Relaxed surfaces of BaV4O11 (Cmc21)

Miller indices refer to the conventional cell with roughly a = 10.6 Å, b = 9.2 Å, c = 9.2 Å. A slab's termination, or an adsorbate's site, needn't be the most stable one. Unless it was free, the lattice is the bulk crystal's, which may come from another functional.

A (110) slab (4 Ba, 44 O and 16 V atoms), relaxed in r2SCAN+U:
64
Lattice="7.2401 0 0 0 9.2995 0 0 0 31.1862" pbc="T T F"
O 5.257 7.678 8.313
O 1.464 1.336 8.53
O 1.895 4.086 9.027
O 7.118 5.921 9.494
V 6.136 7.451 9.604
V 1.351 0.638 9.934
V 1.426 5.202 10.032
O 7.197 8.84 9.999
O 2.8 6.26 10.302
O 2.85 8.962 10.281
O 5.15 7.215 10.971
O 0.958 1.749 11.205
Ba 5.442 4.448 11.454
V 3.024 7.671 11.461
O 0.921 4.442 11.555
O 3.111 3.046 11.856
O 1.582 7.714 12.193
V 1.623 3.031 12.555
O 3.988 8.77 12.697
O 3.582 6.11 12.816
Ba 6.768 0.066 12.991
O 7.062 2.823 13.345
O 2.028 1.311 13.568
V 3.473 0.528 13.964
O 2.188 4.063 14.027
O 5.023 4.278 14.018
O 4.749 1.565 14.102
V 3.533 5.146 14.164
O 5.522 7.683 14.941
V 6.125 3.04 15.043
O 7.01 1.399 15.545
O 3.269 8.863 15.453
O 3.517 6.049 15.641
O 0.018 4.213 15.733
V 4.402 7.69 16.143
O 5.005 3.034 16.245
V 6.994 0.496 17.022
O 5.778 6.215 17.084
V 7.054 5.178 17.222
O 1.099 8.712 17.16
O 5.504 8.928 17.168
O 1.259 5.961 17.619
O 3.466 7.473 17.841
Ba 3.759 4.716 18.196
O 6.945 1.46 18.37
O 6.539 4.12 18.489
V 1.664 7.681 18.631
O 1.705 3.064 18.993
O 0.176 7.695 19.33
O 2.366 9.091 19.631
V 0.263 3.021 19.726
Ba 5.085 9.097 19.732
O 2.329 6.399 19.981
O 5.377 2.566 20.215
O 0.487 1.61 20.884
O 0.437 4.313 20.905
V 1.861 0.552 21.155
O 3.33 4.19 21.187
V 1.936 5.288 21.252
V 4.392 2.801 21.582
O 3.409 1.271 21.692
O 1.392 8.735 22.16
O 1.823 5.986 22.657
O 5.27 3.028 22.873

A (110) slab (4 Ba, 44 O and 16 V atoms), relaxed in r2SCAN+U:
64
Lattice="7.2401 0 0 0 9.2995 0 0 0 30.5574" pbc="T T F"
O 1.713 3.333 7.554
O 4.376 8.814 8.769
O 3.589 6.1 8.874
V 1.581 2.88 9.069
O 2.16 1.134 9.226
Ba 6.916 9.263 9.42
O 7.202 2.662 9.477
V 3.679 0.475 9.869
O 5.311 4.311 10.071
V 3.753 5.168 10.139
O 4.831 1.651 10.169
O 2.448 3.97 10.181
V 5.942 3.084 11.205
O 5.754 7.823 11.243
O 3.35 8.85 11.383
O 3.706 6.117 11.605
O 6.847 1.381 11.72
O 7.219 4.064 12.019
V 4.411 7.721 12.238
O 4.82 3.101 12.363
V 6.868 0.537 13.216
O 5.83 6.16 13.226
O 1.106 8.812 13.283
V 7.088 5.142 13.431
O 5.435 8.955 13.487
O 1.292 6.023 13.705
O 3.445 7.415 13.788
Ba 3.773 4.724 14.296
O 6.867 1.588 14.483
V 1.672 7.733 14.57
O 6.576 4.258 14.839
O 1.65 3.12 15.062
O 0.32 7.77 15.496
O 2.633 8.908 15.718
V 0.298 3.084 15.987
O 2.343 6.238 16.074
Ba 5.436 0.075 16.261
O 5.764 2.765 16.769
O 0.678 1.373 16.853
V 2.121 0.492 17.126
O 3.774 4.305 17.07
O 3.38 1.51 17.332
O 0.863 4.162 17.274
V 2.341 5.187 17.342
O 4.39 7.75 18.195
V 4.799 3.071 18.319
O 1.99 8.713 18.539
O 2.362 6.031 18.837
O 5.503 1.467 18.953
O 5.86 4.201 19.174
O 3.456 3.173 19.314
V 3.268 7.733 19.353
V 5.456 0.518 20.418
O 4.378 6.3 20.388
O 6.762 8.619 20.376
O 3.899 8.961 20.487
V 5.53 5.124 20.688
Ba 2.293 4.614 21.137
O 2.007 7.312 21.08
O 7.049 5.783 21.331
V 0.389 7.53 21.489
O 5.62 1.45 21.684
O 4.834 4.165 21.789
O 0.257 7.983 23.003

A (111) slab (4 Ba, 44 O and 16 V atoms), relaxed in r2SCAN+U with the first 28 atoms held:
64
Lattice="7.2401 0 0 1.3177 11.7117 0 0 0 26.7686" pbc="T T F"
O 6.951 4.329 11.309
V 1.132 0.897 11.554
O 4.252 9.993 11.559
V 4.79 6.664 11.671
O 3.347 7.52 11.949
Ba 6.388 11.669 11.879
O 7.12 1.833 12.035
O 1.943 11.04 12.083
V 5.763 3.618 12.211
O 4.623 4.97 12.241
O 2.576 1.39 12.308
V 2.907 9.397 12.311
O 6.042 7.372 12.448
O 1.196 8.656 12.673
O 4.726 2.385 13.216
O 0.919 6.292 13.553
O 2.439 3.866 13.684
O 6.747 3.837 13.843
O 6.415 9.64 13.912
V 3.016 2.228 14.026
O 3.484 9.494 13.98
V 7.399 8.008 14.126
V 0.951 4.722 14.207
O 3.699 0.102 14.296
V 4.972 10.223 14.671
O 1.671 1.658 14.798
O 6.211 7.323 15.047
O 1.3 8.39 15.423
O 2.033 10.555 7.723
O 3.615 7.485 7.871
O 6.465 1.705 8.081
O 0.927 7.957 8.12
O 5.003 4.602 8.162
O 3.787 2.139 8.263
V 2.283 8.798 8.328
V 7.233 0.197 8.645
V 4.188 6.063 8.742
V 5.126 2.815 8.751
O 7.404 11.199 9.517
O 2.956 5.541 9.634
O 1.224 0.766 9.769
O 5.328 6.713 9.969
O 2.391 8.944 9.956
O 5.098 2.73 10.456
Ba 0.879 6.78 10.771
O 3.996 2.531 15.581
O 0.833 4.738 15.835
Ba 6.811 2.328 16.325
O 3.256 5.837 16.342
O 5.016 10.008 16.357
V 1.159 8.257 17.226
V 3.535 2.402 17.292
O 6.033 0.169 17.483
V 2.257 5.33 17.543
O 3.372 0.726 17.582
O 2.137 3.447 17.64
Ba 4.915 7.404 17.613
O 0.845 6.586 17.674
O 7.046 9.169 17.657
V 5.985 11.009 17.792
O 2.583 8.736 17.85
O 4.866 2.986 18.02
O 3.11 5.746 18.858
O 5.766 10.704 19.336
